Relaxed structures from a DFT study of Cl on an inner site of N in free-standing monolayer MoSi2N4

They can include metastable forms and reference structures, such as a clean host or a free molecule. Learned potentials proposed many of the starting structures, and made any amorphous part.

A slab (ClMo36N143Si72), relaxed in HSE06:
252
Lattice="17.2989 0 0 -8.6494 14.9813 0 0 0 23" pbc="T T F"
N 1.441 0.833 7.497
N 4.326 0.831 7.49
N 7.208 0.832 7.493
N 10.091 0.832 7.493
N 12.972 0.831 7.49
N 15.858 0.833 7.497
N 0 3.329 7.497
N 2.884 3.33 7.491
N 5.766 3.329 7.495
N 8.649 3.33 7.493
N 11.533 3.329 7.495
N 14.414 3.33 7.491
N -1.442 5.828 7.49
N 1.441 5.828 7.49
N 4.325 5.826 7.495
N 7.208 5.826 7.492
N 10.091 5.826 7.492
N 12.974 5.826 7.495
N -2.883 8.323 7.493
N 0 8.323 7.494
N 2.883 8.323 7.493
N 5.766 8.323 7.493
N 8.649 8.323 7.492
N 11.532 8.323 7.493
N -4.325 10.82 7.493
N -1.442 10.82 7.492
N 1.441 10.82 7.492
N 4.325 10.82 7.493
N 7.208 10.82 7.495
N 10.091 10.82 7.495
N -5.765 13.316 7.49
N -2.883 13.317 7.494
N 0 13.317 7.492
N 2.883 13.317 7.494
N 5.764 13.316 7.49
N 8.649 13.315 7.491
Si 0 1.665 8
Si 2.887 1.665 7.981
Si 5.768 1.665 7.991
Si 8.649 1.665 7.99
Si 11.531 1.665 7.991
Si 14.412 1.665 7.981
Si -1.444 4.165 7.981
Si 1.443 4.165 7.981
Si 4.326 4.163 7.994
Si 7.208 4.162 7.991
Si 10.09 4.162 7.991
Si 12.972 4.163 7.994
Si -2.884 6.66 7.991
Si 0 6.66 7.991
Si 2.884 6.66 7.991
Si 5.767 6.659 7.991
Si 8.649 6.658 7.99
Si 11.532 6.659 7.991
Si -4.325 9.155 7.99
Si -1.442 9.156 7.991
Si 1.442 9.156 7.991
Si 4.325 9.155 7.99
Si 7.208 9.154 7.991
Si 10.091 9.154 7.991
Si 8.649 11.65 7.994
Si -5.766 11.651 7.991
Si -2.883 11.652 7.991
Si 0 11.652 7.991
Si 2.883 11.652 7.991
Si 5.765 11.651 7.991
Si -7.206 14.146 7.981
Si -4.323 14.148 7.992
Si -1.441 14.149 7.991
Si 1.441 14.149 7.991
Si 4.323 14.148 7.992
Si 7.206 14.146 7.981
N 0 1.665 9.735
N 2.897 1.667 9.719
N 5.767 1.665 9.725
N 8.649 1.665 9.724
N 11.531 1.665 9.725
N 14.402 1.667 9.719
N -1.451 4.172 9.719
N 1.451 4.172 9.719
N 4.325 4.162 9.729
N 7.208 4.163 9.725
N 10.091 4.163 9.725
N 12.974 4.162 9.729
N -2.884 6.659 9.725
N 0 6.656 9.726
N 2.884 6.659 9.725
N 5.767 6.658 9.725
N 8.649 6.658 9.724
N 11.532 6.658 9.725
N -4.325 9.155 9.724
N -1.442 9.155 9.724
N 1.441 9.155 9.724
N 4.325 9.155 9.724
N 7.209 9.155 9.725
N 10.09 9.155 9.725
N -5.766 11.651 9.725
N -2.883 11.652 9.724
N 0 11.652 9.724
N 2.883 11.652 9.724
N 5.766 11.651 9.725
N 8.649 11.652 9.729
N -7.204 14.136 9.719
N -1.442 14.149 9.724
N 1.442 14.149 9.724
N 7.203 14.136 9.719
N -4.327 14.15 9.726
N 4.327 14.151 9.726
Mo 1.485 2.522 10.934
Mo 15.813 2.522 10.934
Mo 8.649 14.931 10.934
Mo 2.881 0.001 10.96
Mo 5.767 0 10.956
Mo 8.649 0 10.955
Mo 11.532 0 10.956
Mo 14.418 0.001 10.96
Mo 4.331 2.495 10.963
Mo 7.209 2.498 10.955
Mo 10.089 2.498 10.955
Mo 12.968 2.495 10.963
Mo -2.885 5 10.963
Mo 0 4.991 10.96
Mo 2.885 5 10.963
Mo 5.767 4.994 10.958
Mo 8.649 4.994 10.956
Mo 11.532 4.994 10.958
Mo -4.326 7.492 10.955
Mo -1.442 7.491 10.956
Mo 1.442 7.491 10.956
Mo 4.326 7.492 10.955
Mo 7.208 7.49 10.956
Mo 10.09 7.49 10.956
Mo -5.766 9.986 10.955
Mo -2.883 9.988 10.955
Mo 0 9.988 10.955
Mo 2.883 9.988 10.955
Mo 5.766 9.986 10.955
Mo 8.649 9.987 10.958
Mo -7.204 12.48 10.963
Mo -4.325 12.484 10.956
Mo -1.442 12.485 10.955
Mo 1.442 12.485 10.955
Mo 4.324 12.484 10.956
Mo 7.203 12.48 10.963
N 2.886 1.666 12.2
N 5.772 1.665 12.185
N 8.649 1.665 12.185
N 11.527 1.665 12.185
N 14.412 1.666 12.2
N -1.445 4.163 12.2
N 1.444 4.164 12.2
N 4.325 4.162 12.191
N 7.208 4.162 12.187
N 10.09 4.162 12.187
N 12.973 4.162 12.191
N -2.886 6.663 12.185
N 0 6.657 12.186
N 2.886 6.663 12.185
N 5.767 6.659 12.187
N 8.649 6.658 12.187
N 11.532 6.659 12.187
N -4.326 9.155 12.185
N -1.442 9.155 12.186
N 1.442 9.155 12.186
N 4.325 9.155 12.185
N 7.208 9.154 12.187
N 10.091 9.154 12.187
N -5.764 11.647 12.185
N 5.764 11.647 12.185
N -2.883 11.652 12.186
N 0 11.652 12.186
N 2.883 11.652 12.186
N 8.649 11.651 12.191
N -7.208 14.145 12.2
N -4.326 14.15 12.186
N -1.442 14.149 12.186
N 1.441 14.149 12.186
N 4.326 14.15 12.186
N 7.208 14.145 12.2
Cl 0 1.665 12.486
Si 5.764 1.664 13.923
Si 8.649 1.665 13.922
Si 11.534 1.664 13.923
Si 4.315 4.156 13.93
Si 7.206 4.161 13.923
Si 10.093 4.161 13.923
Si 12.983 4.156 13.93
Si -2.882 6.657 13.923
Si 0 6.653 13.927
Si 2.882 6.657 13.923
Si 5.765 6.657 13.923
Si 8.649 6.658 13.923
Si 11.534 6.657 13.923
Si -4.325 9.155 13.922
Si -1.442 9.154 13.923
Si 1.442 9.154 13.923
Si 4.325 9.155 13.922
Si 7.208 9.157 13.923
Si 10.09 9.157 13.923
Si -5.767 11.654 13.923
Si -2.884 11.653 13.923
Si 0 11.652 13.922
Si 2.884 11.653 13.923
Si 5.767 11.654 13.923
Si 8.649 11.663 13.93
Si -1.443 14.15 13.923
Si 1.442 14.15 13.923
Si -4.329 14.152 13.927
Si 4.329 14.152 13.928
Si 2.85 1.649 13.971
Si 14.449 1.65 13.971
Si -1.411 4.14 13.971
Si 1.411 4.14 13.971
Si -7.212 14.186 13.971
Si 7.212 14.185 13.971
N 4.332 0.834 14.412
N 7.209 0.833 14.416
N 10.089 0.833 14.416
N 12.966 0.834 14.412
N 2.88 3.327 14.431
N 5.765 3.33 14.417
N 8.649 3.33 14.417
N 11.533 3.33 14.417
N 14.419 3.327 14.431
N -1.447 5.832 14.412
N 1.446 5.832 14.412
N 4.325 5.825 14.417
N 7.208 5.826 14.418
N 10.091 5.826 14.418
N 12.974 5.825 14.417
N -2.885 8.324 14.416
N 0 8.323 14.415
N 2.884 8.324 14.416
N 5.767 8.323 14.417
N 8.649 8.323 14.418
N 11.532 8.323 14.417
N -4.325 10.818 14.416
N -1.442 10.82 14.416
N 1.442 10.82 14.416
N 4.325 10.818 14.416
N 7.209 10.82 14.417
N 10.09 10.82 14.417
N -5.764 13.309 14.412
N -2.883 13.317 14.415
N 0 13.317 14.416
N 2.883 13.317 14.415
N 5.763 13.309 14.412
N 8.649 13.321 14.431
N 1.476 0.812 14.552
N 15.822 0.812 14.552
N 0 3.37 14.552
Si 0 1.664 15.51

A slab (ClMo36N143Si72, charge -1, net moment 1 μB), relaxed in r2SCAN+rVV10:
252
Lattice="17.3378 0 0 -8.6689 15.015 0 0 0 23" pbc="T T F"
N 1.445 0.835 7.495
N 4.337 0.833 7.486
N 7.224 0.834 7.491
N 10.113 0.834 7.491
N 13.001 0.833 7.488
N 15.893 0.834 7.494
N 0 3.337 7.495
N 2.891 3.338 7.49
N 5.779 3.337 7.493
N 8.669 3.337 7.491
N 11.559 3.337 7.493
N 14.447 3.338 7.49
N -1.445 5.842 7.487
N 1.444 5.843 7.486
N 4.334 5.839 7.493
N 7.224 5.839 7.491
N 10.113 5.839 7.491
N 13.003 5.839 7.493
N -2.89 8.342 7.491
N 0 8.343 7.492
N 2.889 8.343 7.491
N 5.779 8.342 7.491
N 8.669 8.342 7.49
N 11.558 8.342 7.491
N -4.334 10.844 7.491
N -1.445 10.845 7.49
N 1.445 10.845 7.49
N 4.334 10.844 7.491
N 7.224 10.845 7.493
N 10.113 10.845 7.493
N -5.777 13.345 7.487
N -2.889 13.347 7.492
N 0 13.347 7.49
N 2.889 13.347 7.492
N 5.777 13.346 7.488
N 8.669 13.346 7.49
Si 0 1.669 8.007
Si 2.894 1.668 7.987
Si 5.781 1.668 7.996
Si 8.669 1.669 7.995
Si 11.557 1.669 7.996
Si 14.444 1.668 7.986
Si -1.446 4.175 7.986
Si 1.446 4.175 7.987
Si 4.336 4.172 7.999
Si 7.224 4.172 7.996
Si 10.113 4.172 7.996
Si 13.001 4.172 8
Si -2.891 6.675 7.996
Si 0 6.676 7.996
Si 2.89 6.675 7.995
Si 5.78 6.674 7.996
Si 8.668 6.673 7.995
Si 11.558 6.674 7.996
Si -4.335 9.176 7.995
Si -1.445 9.177 7.995
Si 1.445 9.177 7.995
Si 4.334 9.176 7.995
Si 7.224 9.175 7.996
Si 10.113 9.175 7.996
Si -5.779 11.677 7.996
Si -2.889 11.678 7.995
Si 0 11.679 7.995
Si 2.889 11.678 7.995
Si 5.778 11.677 7.996
Si 8.668 11.677 7.999
Si -7.222 14.178 7.986
Si -4.333 14.18 7.995
Si -1.444 14.181 7.996
Si 1.444 14.181 7.996
Si 4.333 14.18 7.997
Si 7.222 14.178 7.986
N -0.002 1.668 9.735
N 2.91 1.666 9.719
N 5.782 1.67 9.726
N 8.668 1.668 9.725
N 11.557 1.668 9.726
N 14.432 1.671 9.719
N -1.453 4.185 9.719
N 1.453 4.19 9.719
N 4.334 4.171 9.73
N 7.225 4.171 9.726
N 10.114 4.173 9.726
N 13.001 4.17 9.731
N -2.891 6.677 9.726
N -0.002 6.672 9.727
N 2.891 6.675 9.726
N 5.78 6.675 9.726
N 8.668 6.673 9.725
N 11.558 6.672 9.726
N -4.336 9.175 9.724
N -1.444 9.176 9.725
N 1.445 9.178 9.725
N 4.333 9.176 9.725
N 7.226 9.175 9.726
N 10.112 9.177 9.726
N -5.777 11.676 9.726
N -2.889 11.679 9.725
N -0.001 11.678 9.725
N 2.89 11.678 9.725
N 5.778 11.678 9.726
N 8.666 11.677 9.73
N -7.216 14.167 9.718
N -4.337 14.181 9.727
N -1.443 14.18 9.725
N 1.445 14.182 9.726
N 4.335 14.182 9.728
N 7.218 14.166 9.719
Mo 1.492 2.53 10.938
Mo 15.843 2.532 10.945
Mo 8.67 14.958 10.944
Mo 5.78 -0.001 10.969
Mo 8.669 0 10.969
Mo 11.557 0 10.969
Mo 14.449 0.001 10.975
Mo 4.341 2.501 10.975
Mo 7.226 2.503 10.968
Mo 10.112 2.503 10.968
Mo 12.996 2.5 10.977
Mo -2.893 5.012 10.976
Mo -0.003 5.005 10.973
Mo 2.891 5.012 10.975
Mo 5.78 5.006 10.971
Mo 8.669 5.006 10.969
Mo 11.557 5.006 10.971
Mo -4.337 7.509 10.968
Mo -1.445 7.509 10.969
Mo 1.445 7.509 10.969
Mo 4.336 7.51 10.968
Mo 7.224 7.507 10.969
Mo 10.113 7.507 10.969
Mo -5.779 10.008 10.968
Mo -2.89 10.01 10.968
Mo 0 10.011 10.969
Mo 2.89 10.011 10.969
Mo 5.778 10.009 10.968
Mo 8.668 10.009 10.971
Mo -7.22 12.507 10.976
Mo -4.333 12.512 10.969
Mo -1.444 12.512 10.969
Mo 1.444 12.513 10.969
Mo 4.334 12.512 10.969
Mo 7.218 12.508 10.976
Mo -5.781 15.013 10.973
N 2.894 1.669 12.223
N 5.785 1.67 12.21
N 8.668 1.669 12.211
N 11.553 1.668 12.212
N 14.445 1.67 12.228
N -1.447 4.175 12.227
N 1.447 4.175 12.223
N 4.334 4.171 12.216
N 7.226 4.171 12.212
N 10.113 4.173 12.212
N 13 4.17 12.216
N -2.893 6.68 12.21
N -0.002 6.673 12.211
N 2.894 6.678 12.21
N 5.78 6.676 12.212
N 8.668 6.673 12.212
N 11.558 6.673 12.212
N -4.337 9.175 12.21
N -1.444 9.176 12.211
N 1.445 9.178 12.211
N 4.333 9.176 12.211
N 7.225 9.174 12.212
N 10.113 9.176 12.212
N -5.776 11.672 12.21
N -2.889 11.679 12.211
N -0.001 11.678 12.212
N 2.89 11.678 12.212
N 5.776 11.674 12.211
N 8.666 11.677 12.216
N -7.222 14.177 12.226
N -4.336 14.18 12.21
N -1.443 14.18 12.211
N 1.444 14.182 12.212
N 4.333 14.181 12.212
N 7.223 14.178 12.227
Cl -0.004 1.667 12.504
Si 5.776 1.668 13.944
Si 8.668 1.669 13.944
Si 11.56 1.668 13.946
Si 7.221 4.17 13.945
Si 10.115 4.17 13.945
Si -2.888 6.672 13.944
Si -0.001 6.669 13.948
Si 2.887 6.672 13.944
Si 5.777 6.672 13.945
Si 8.668 6.673 13.945
Si 11.559 6.672 13.945
Si -4.335 9.176 13.943
Si -1.445 9.175 13.944
Si 1.444 9.175 13.944
Si 4.334 9.176 13.944
Si 7.224 9.178 13.945
Si 10.113 9.178 13.945
Si -5.78 11.681 13.944
Si -2.891 11.679 13.944
Si -0.001 11.679 13.945
Si 2.89 11.679 13.945
Si 5.779 11.681 13.945
Si -4.339 14.183 13.948
Si -1.446 14.182 13.944
Si 1.445 14.182 13.945
Si 4.338 14.183 13.95
Si 2.856 1.654 13.988
Si 14.481 1.654 13.993
Si 1.415 4.149 13.988
Si -1.416 4.15 13.992
Si 4.324 4.165 13.951
Si 13.012 4.165 13.952
Si 8.668 11.689 13.951
Si -7.228 14.216 13.991
Si 7.227 14.217 13.993
N 4.342 0.835 14.438
N 7.225 0.835 14.443
N 10.111 0.835 14.444
N 12.994 0.835 14.441
N 5.778 3.337 14.444
N 8.668 3.337 14.445
N 11.559 3.337 14.445
N -1.45 5.846 14.44
N 1.449 5.845 14.438
N 4.334 5.838 14.444
N 7.223 5.839 14.445
N 10.113 5.839 14.446
N 13.003 5.839 14.444
N -2.891 8.343 14.443
N 0 8.342 14.443
N 2.89 8.342 14.443
N 5.779 8.342 14.444
N 8.668 8.342 14.445
N 11.558 8.342 14.444
N -4.335 10.843 14.443
N -1.445 10.844 14.445
N 1.444 10.844 14.445
N 4.334 10.843 14.444
N 7.224 10.845 14.445
N 10.113 10.845 14.444
N -5.776 13.339 14.44
N -2.89 13.347 14.443
N -0.001 13.347 14.445
N 2.888 13.346 14.444
N 5.775 13.339 14.441
N 2.885 3.335 14.458
N 14.451 3.335 14.46
N 8.669 13.351 14.46
N 1.48 0.814 14.58
N 15.855 0.813 14.586
N 0 3.379 14.58
Si 0.001 1.669 15.514

A slab (ClMo36N143Si72, charge -2, net moment 2 μB), relaxed in r2SCAN+rVV10:
252
Lattice="17.3378 0 0 -8.6689 15.015 0 0 0 23" pbc="T T F"
N 1.445 0.834 7.502
N 4.337 0.833 7.492
N 7.224 0.834 7.495
N 10.113 0.834 7.496
N 13.001 0.833 7.492
N 15.893 0.834 7.502
N 0 3.337 7.502
N 2.89 3.337 7.497
N 5.778 3.337 7.498
N 8.669 3.337 7.496
N 11.559 3.337 7.499
N 14.447 3.337 7.497
N -1.445 5.843 7.492
N 1.444 5.843 7.492
N 4.334 5.839 7.498
N 7.224 5.839 7.495
N 10.114 5.839 7.495
N 13.003 5.839 7.499
N -2.89 8.342 7.496
N 0 8.343 7.497
N 2.889 8.342 7.495
N 5.779 8.342 7.496
N 8.669 8.342 7.495
N 11.558 8.342 7.496
N -4.334 10.844 7.495
N -1.445 10.844 7.494
N 1.445 10.844 7.494
N 4.334 10.844 7.496
N 7.224 10.845 7.498
N 10.113 10.845 7.498
N -5.777 13.345 7.492
N -2.889 13.346 7.497
N 0 13.347 7.494
N 2.889 13.346 7.497
N 5.776 13.345 7.492
N 8.669 13.346 7.497
Si 0 1.669 8.025
Si 2.893 1.667 8.001
Si 5.78 1.668 8.009
Si 8.669 1.669 8.007
Si 11.557 1.668 8.009
Si 14.444 1.667 8.001
Si -1.446 4.175 8.001
Si 1.445 4.175 8.001
Si 4.335 4.172 8.014
Si 7.224 4.171 8.009
Si 10.113 4.171 8.009
Si 13.002 4.172 8.014
Si -2.89 6.675 8.009
Si 0 6.675 8.009
Si 2.89 6.675 8.009
Si 5.779 6.674 8.009
Si 8.669 6.674 8.007
Si 11.558 6.674 8.009
Si -4.335 9.176 8.007
Si -1.445 9.177 8.008
Si 1.445 9.177 8.008
Si 4.334 9.176 8.007
Si 7.224 9.176 8.009
Si 10.113 9.176 8.009
Si -5.778 11.678 8.009
Si -2.889 11.678 8.008
Si 0 11.679 8.006
Si 2.889 11.678 8.008
Si 5.778 11.678 8.009
Si 8.669 11.677 8.014
Si -7.221 14.178 8.002
Si -4.333 14.18 8.009
Si -1.444 14.181 8.008
Si 1.444 14.181 8.008
Si 4.333 14.18 8.009
Si 7.221 14.178 8.001
N 0 1.668 9.748
N 2.91 1.665 9.729
N 5.782 1.668 9.736
N 8.669 1.668 9.734
N 11.555 1.668 9.736
N 14.427 1.666 9.729
N -1.453 4.191 9.729
N 1.452 4.191 9.729
N 4.335 4.171 9.741
N 7.224 4.172 9.735
N 10.113 4.172 9.735
N 13.003 4.171 9.741
N -2.891 6.676 9.736
N 0 6.673 9.737
N 2.89 6.676 9.736
N 5.78 6.673 9.735
N 8.669 6.674 9.734
N 11.557 6.673 9.735
N -4.335 9.176 9.734
N -1.445 9.177 9.734
N 1.444 9.177 9.734
N 4.334 9.176 9.734
N 7.225 9.175 9.735
N 10.113 9.175 9.735
N -5.778 11.676 9.736
N -2.889 11.678 9.734
N 0 11.679 9.733
N 2.888 11.678 9.734
N 5.777 11.676 9.736
N 8.669 11.678 9.741
N -7.211 14.165 9.729
N -4.335 14.181 9.737
N -1.444 14.18 9.734
N 1.444 14.18 9.734
N 4.334 14.181 9.737
N 7.211 14.164 9.729
Mo 1.499 2.534 10.949
Mo 15.838 2.534 10.95
Mo 8.669 14.952 10.949
Mo 2.89 0 10.984
Mo 5.781 -0.001 10.977
Mo 8.669 0 10.977
Mo 11.556 -0.001 10.978
Mo 14.447 0 10.984
Mo 4.342 2.5 10.985
Mo 7.226 2.503 10.976
Mo 10.111 2.503 10.976
Mo 12.996 2.5 10.985
Mo -2.892 5.013 10.985
Mo 0 5.006 10.984
Mo 2.891 5.013 10.985
Mo 5.78 5.006 10.979
Mo 8.669 5.006 10.977
Mo 11.558 5.006 10.98
Mo -4.336 7.51 10.976
Mo -1.445 7.51 10.978
Mo 1.444 7.51 10.977
Mo 4.336 7.51 10.976
Mo 7.225 7.507 10.977
Mo 10.113 7.507 10.977
Mo -5.779 10.008 10.976
Mo -2.89 10.01 10.977
Mo 0 10.011 10.977
Mo 2.889 10.01 10.977
Mo 5.778 10.008 10.976
Mo 8.669 10.009 10.98
Mo -7.219 12.507 10.985
Mo -4.332 12.512 10.978
Mo -1.444 12.512 10.977
Mo 1.443 12.512 10.977
Mo 4.332 12.512 10.978
Mo 7.218 12.507 10.985
N 2.895 1.668 12.234
N 5.787 1.668 12.218
N 8.669 1.669 12.218
N 11.551 1.668 12.218
N 14.442 1.668 12.235
N -1.447 4.176 12.234
N 1.447 4.177 12.234
N 4.336 4.172 12.223
N 7.225 4.171 12.219
N 10.112 4.171 12.219
N 13.002 4.172 12.224
N -2.893 6.68 12.218
N 0 6.675 12.219
N 2.893 6.68 12.218
N 5.78 6.674 12.219
N 8.669 6.674 12.22
N 11.557 6.674 12.22
N -4.335 9.176 12.218
N -1.445 9.178 12.219
N 1.444 9.178 12.219
N 4.334 9.176 12.218
N 7.223 9.175 12.219
N 10.114 9.175 12.219
N -5.776 11.672 12.218
N -2.888 11.678 12.219
N 0 11.678 12.22
N 2.888 11.678 12.219
N 5.775 11.672 12.218
N 8.669 11.677 12.224
N -7.221 14.176 12.234
N -4.333 14.18 12.219
N -1.444 14.18 12.219
N 1.443 14.18 12.219
N 4.333 14.18 12.219
N 7.22 14.176 12.235
Cl 0 1.668 12.511
Si 5.777 1.667 13.949
Si 8.669 1.668 13.948
Si 11.561 1.668 13.949
Si 7.222 4.17 13.949
Si 10.116 4.17 13.949
Si -2.888 6.672 13.949
Si 2.887 6.672 13.949
Si 5.777 6.672 13.949
Si 8.669 6.674 13.949
Si 11.56 6.672 13.949
Si -4.335 9.176 13.948
Si -1.445 9.175 13.949
Si 1.445 9.175 13.949
Si 4.334 9.176 13.948
Si 7.224 9.178 13.949
Si 10.113 9.178 13.949
Si -5.78 11.681 13.949
Si -2.891 11.679 13.949
Si 0 11.679 13.949
Si 2.89 11.679 13.949
Si 5.779 11.681 13.949
Si -1.446 14.181 13.949
Si 1.445 14.181 13.949
Si 2.857 1.654 13.995
Si 14.481 1.654 13.996
Si -1.416 4.15 13.995
Si 1.416 4.15 13.995
Si 4.324 4.165 13.955
Si 13.013 4.165 13.955
Si 0 6.669 13.953
Si 8.669 11.69 13.955
Si -7.229 14.217 13.995
Si -4.339 14.183 13.953
Si 4.338 14.183 13.953
Si 7.228 14.217 13.995
N 4.343 0.835 14.452
N 7.226 0.835 14.455
N 10.112 0.835 14.455
N 12.994 0.835 14.452
N 2.886 3.335 14.471
N 5.778 3.337 14.456
N 8.669 3.337 14.456
N 11.559 3.337 14.456
N 14.451 3.335 14.472
N -1.449 5.846 14.452
N 1.449 5.846 14.452
N 4.334 5.839 14.456
N 7.224 5.839 14.457
N 10.113 5.839 14.457
N 13.003 5.839 14.456
N -2.891 8.343 14.455
N 0 8.343 14.455
N 2.89 8.343 14.455
N 5.779 8.342 14.456
N 8.669 8.342 14.457
N 11.558 8.342 14.456
N -4.334 10.843 14.455
N -1.445 10.844 14.457
N 1.444 10.844 14.457
N 4.334 10.843 14.455
N 7.224 10.845 14.456
N 10.113 10.845 14.456
N -5.776 13.34 14.452
N -2.889 13.346 14.455
N 0 13.347 14.457
N 2.888 13.346 14.455
N 5.775 13.339 14.452
N 8.669 13.351 14.471
N 1.482 0.813 14.597
N 15.855 0.813 14.598
N 0 3.379 14.597
Si -0.001 1.67 15.508
